Relaxed point defects in Ba17Hf18N36 (P4mm)

Each is one defect in a periodic cell, named by the atoms that it adds and removes. Nearby atoms may have rearranged, and its site needn't be the most stable one. Unless it was free, the lattice is the bulk crystal's, which may come from another functional.

One interstitial H atom (Ba17HHf18N36, net moment 0.1 μB), relaxed in r2SCAN with the lattice free:
72
Lattice="0 0 8.395 12.3819 0 8.395 0 12.3819 8.3949" pbc="T T T"
Hf 2.067 2.068 4.956
N 6.186 2.036 6.875
N 2.229 2.23 6.914
N 2.035 6.187 6.875
Ba 4.137 4.138 7.106
Ba 6.186 2.047 9.635
Ba 2.065 2.066 9.6
Ba 10.307 2.066 9.6
Ba 2.046 6.187 9.635
Ba 2.065 10.308 9.6
Ba 6.186 6.187 9.654
N 4.121 4.122 9.89
N 8.25 4.122 9.89
N 4.121 8.251 9.89
Hf 4.116 4.117 11.868
Hf 8.255 4.117 11.868
Hf 12.377 4.106 11.87
Hf 4.116 8.256 11.868
Hf 8.255 8.256 11.868
Hf 4.105 12.378 11.87
N 4.119 2.058 12.578
N 8.252 2.058 12.578
N 2.057 4.12 12.578
N 6.186 4.119 12.582
N 10.315 4.12 12.578
N 4.118 6.187 12.582
N 8.253 6.187 12.582
N 2.057 8.253 12.578
N 6.186 8.254 12.582
N 4.119 10.316 12.578
N 12.377 2.067 12.655
N 2.066 12.378 12.655
Hf 6.186 2.048 13.292
Hf 2.047 6.187 13.292
Hf 6.186 6.187 13.285
Hf 10.324 6.187 13.292
Hf 6.186 10.325 13.292
Hf 10.304 2.068 13.351
Hf 2.067 10.305 13.351
N 10.142 2.23 15.309
N 6.186 6.187 15.261
N 10.336 6.187 15.269
N 2.229 10.143 15.309
N 10.142 10.143 15.309
N 6.186 10.337 15.269
Ba 8.234 4.138 15.501
Ba 12.377 4.055 15.508
Ba 4.137 8.235 15.501
Ba 8.234 8.235 15.501
Ba 12.377 8.318 15.508
Ba 4.054 12.378 15.508
Ba 8.317 12.378 15.508
H 12.377 12.378 17.401
Ba 10.325 6.187 18.03
Ba 6.186 10.326 18.03
Ba 10.307 10.308 17.995
N 12.377 4.09 18.284
N 8.25 8.251 18.285
N 12.377 8.283 18.284
N 4.089 12.378 18.284
N 8.282 12.378 18.284
N 12.377 12.378 18.419
Hf 12.377 8.268 20.265
Hf 8.267 12.378 20.265
Hf 12.377 12.378 20.409
N 12.377 6.187 20.94
N 6.186 12.378 20.94
N 10.315 8.253 20.973
N 8.252 10.316 20.973
N 12.377 10.307 21.05
N 10.306 12.378 21.05
Hf 10.304 10.305 21.746
